Relaxed structures: Fm-3m ThSe(100) on F-43m BP(110)

5 cells of ThSe(100) on 6 of BP(110), with [031] along [001]; the film is strained by +2.5% and −3.4% in the plane and +0.4% along its normal. The learned potential PET-MAD placed the film on the substrate, for up to three pairs of terminations. DFT then relaxed up to 6 Å on each side of the interface, with the rest of the substrate held and the rest of the film rigid, and the same atoms of each slab alone.

The interface (84 B, 84 P, 20 Se and 20 Th atoms), relaxed in r2SCAN+rVV10:
208
Lattice="0 9.0539 0 -9.6031 0 0 0 0 48" pbc="T T F"
P -6.402 1.087 7.357
P -3.201 1.087 7.357
P 0.001 1.087 7.357
P -6.402 5.614 7.357
P -3.201 5.614 7.357
P 0.001 5.614 7.357
B -8.002 2.029 7.828
B -4.801 2.029 7.828
B -1.599 2.029 7.828
B -8.002 6.556 7.828
B -4.801 6.556 7.828
B -1.599 6.556 7.828
B -6.402 0.004 9.075
B -3.201 0.004 9.075
B 0 0.004 9.075
P -8.002 3.427 9.098
P -4.801 3.427 9.098
P -1.6 3.427 9.098
B -6.402 4.531 9.075
B -3.201 4.531 9.075
B 0 4.531 9.075
P -8.002 7.954 9.098
P -4.801 7.954 9.098
P -1.6 7.954 9.098
P -6.401 1.128 10.695
P -3.2 1.128 10.695
P 0.001 1.128 10.695
B -8.002 2.262 10.709
B -4.801 2.262 10.709
B -1.599 2.262 10.709
P -6.401 5.655 10.695
P -3.2 5.655 10.695
P 0.001 5.655 10.695
B -8.002 6.789 10.709
B -4.801 6.789 10.709
B -1.599 6.789 10.709
B -6.402 0 12.302
B -3.201 0 12.302
B 0 0 12.302
P -8.003 3.395 12.302
P -4.802 3.395 12.302
P -1.601 3.395 12.302
B -6.402 4.527 12.302
B -3.201 4.527 12.302
B 0 4.527 12.302
P -8.003 7.922 12.302
P -4.802 7.922 12.302
P -1.601 7.922 12.302
P -6.402 1.132 13.902
P -3.201 1.132 13.902
P 0 1.132 13.902
B -8.003 2.264 13.902
B -4.802 2.264 13.902
B -1.601 2.264 13.902
P -6.402 5.659 13.902
P -3.201 5.659 13.902
P 0 5.659 13.902
B -8.003 6.79 13.902
B -4.802 6.79 13.902
B -1.601 6.79 13.902
B -6.402 0 15.503
B -3.201 0 15.503
B 0 0 15.503
P -8.003 3.395 15.503
P -4.802 3.395 15.503
P -1.601 3.395 15.503
B -6.402 4.527 15.503
B -3.201 4.527 15.503
B 0 4.527 15.503
P -8.003 7.922 15.503
P -4.802 7.922 15.503
P -1.601 7.922 15.503
P -6.402 1.132 17.104
P -3.201 1.132 17.104
P 0 1.132 17.104
B -8.003 2.264 17.104
B -4.802 2.264 17.104
B -1.601 2.264 17.104
P -6.402 5.659 17.104
P -3.201 5.659 17.104
P 0 5.659 17.104
B -8.003 6.79 17.104
B -4.802 6.79 17.104
B -1.601 6.79 17.104
B -6.402 0 18.704
B -3.201 0 18.704
B 0 0 18.704
P -8.003 3.395 18.704
P -4.802 3.395 18.704
P -1.601 3.395 18.704
B -6.402 4.527 18.704
B -3.201 4.527 18.704
B 0 4.527 18.704
P -8.003 7.922 18.704
P -4.802 7.922 18.704
P -1.601 7.922 18.704
P -6.402 1.132 20.305
P -3.201 1.132 20.305
P 0 1.132 20.305
B -8.003 2.264 20.305
B -4.802 2.264 20.305
B -1.601 2.264 20.305
P -6.402 5.659 20.305
P -3.201 5.659 20.305
P 0 5.659 20.305
B -8.003 6.79 20.305
B -4.802 6.79 20.305
B -1.601 6.79 20.305
B -6.402 0 21.905
B -3.201 0 21.905
B 0 0 21.905
P -8.003 3.395 21.905
P -4.802 3.395 21.905
P -1.601 3.395 21.905
B -6.402 4.527 21.905
B -3.201 4.527 21.905
B 0 4.527 21.905
P -8.003 7.922 21.905
P -4.802 7.922 21.905
P -1.601 7.922 21.905
P -6.403 1.134 23.517
P -3.203 1.136 23.505
P 0.001 1.131 23.523
B -8.002 2.264 23.513
B -4.804 2.267 23.511
B -1.599 2.26 23.497
P -9.599 5.662 23.506
P -6.404 5.656 23.513
P -3.202 5.658 23.504
B -8.002 6.795 23.506
B -4.803 6.792 23.5
B -1.601 6.794 23.511
B -6.407 0.008 25.124
B -3.204 0.018 25.104
B -0.003 0.006 25.141
P -7.992 3.378 25.136
P -4.803 3.39 25.124
P -1.6 3.388 25.096
B -9.599 4.506 25.097
B -6.402 4.527 25.118
B -3.198 4.523 25.095
P -8.004 7.932 25.106
P -4.808 7.935 25.097
P -1.609 7.938 25.112
B -4.803 6.767 26.646
P -3.197 1.136 26.732
B -7.995 2.217 26.745
B -1.593 2.249 26.679
B -4.814 2.258 26.737
P -6.417 5.66 26.727
P -3.214 5.656 26.689
P -0.018 5.719 26.681
B -8.003 6.793 26.689
B -1.615 6.815 26.71
P -9.597 1.121 26.794
P -6.377 1.096 26.787
B -0.069 4.344 27.966
P -1.732 3.463 28.276
B -6.454 4.575 28.304
B -3.299 4.598 28.292
P -4.692 7.828 28.296
P -7.946 7.9 28.291
B -3.152 9.043 28.269
B -9.546 0.061 28.446
P -8.071 3.398 28.37
P -4.862 3.417 28.364
P -1.538 7.938 28.351
B -6.33 8.96 28.35
Th -4.694 0.942 30.198
Th -3.026 6.325 30.27
Th -0.523 2.412 30.567
Th -6.643 4.374 30.825
Th -8.672 8.096 30.897
Se -0.053 5.31 31.17
Se -7.39 1.62 31.399
Se -3.576 3.562 31.4
Se -5.741 7.197 31.352
Se -2.02 9.01 31.398
Se -4.724 0.835 34.236
Se -0.934 2.683 34.152
Se -6.699 4.46 34.177
Th -9.532 5.384 34.202
Se -2.801 6.29 34.203
Se -8.531 8.071 34.224
Th -7.672 1.753 34.278
Th -3.847 3.602 34.266
Th -5.69 7.139 34.27
Th -1.757 8.975 34.27
Se -7.553 1.75 37.102
Se -3.711 3.56 37.102
Se -9.473 5.371 37.102
Se -5.632 7.182 37.102
Se -1.791 8.993 37.102
Th -4.671 0.843 37.498
Th -0.829 2.654 37.498
Th -6.591 4.464 37.498
Th -2.75 6.275 37.498
Th -8.512 8.086 37.498
Th -7.55 1.726 39.969
Th -3.708 3.537 39.969
Th -9.47 5.348 39.969
Th -5.629 7.159 39.969
Th -1.788 8.97 39.969
Se -4.673 0.823 40.606
Se -0.831 2.634 40.606
Se -6.593 4.445 40.606
Se -2.752 6.256 40.606
Se -8.514 8.066 40.606

The strained slab of Fm-3m ThSe(100) alone (20 Se and 20 Th atoms), relaxed in r2SCAN+rVV10:
40
Lattice="0 9.0539 0 -9.6031 0 0 0 0 23.04" pbc="T T F"
Se -1.891 0.042 6.711
Se -7.653 1.853 6.711
Se -3.812 3.663 6.711
Se -9.573 5.474 6.711
Se -5.732 7.285 6.711
Th -4.773 0.948 7.373
Th -0.931 2.758 7.373
Th -6.692 4.569 7.373
Th -2.851 6.38 7.373
Th -8.614 8.191 7.373
Th -1.896 0.044 9.865
Th -7.658 1.855 9.865
Th -3.818 3.667 9.865
Th -9.58 5.478 9.865
Th -5.738 7.288 9.865
Se -4.778 0.951 10.296
Se -0.937 2.762 10.296
Se -6.7 4.572 10.296
Se -2.858 6.383 10.296
Se -8.619 8.194 10.296
Se -1.902 0.048 12.885
Se -7.664 1.859 12.885
Se -3.822 3.67 12.885
Se -9.584 5.481 12.885
Se -5.743 7.291 12.885
Th -4.782 0.952 13.282
Th -0.94 2.763 13.282
Th -6.702 4.574 13.282
Th -2.861 6.385 13.282
Th -8.623 8.195 13.282
Th -1.899 0.025 15.752
Th -7.66 1.836 15.752
Th -3.819 3.647 15.752
Th -9.581 5.457 15.752
Th -5.74 7.268 15.752
Se -4.784 0.933 16.389
Se -0.942 2.744 16.389
Se -6.704 4.554 16.389
Se -2.863 6.365 16.389
Se -8.625 8.176 16.389
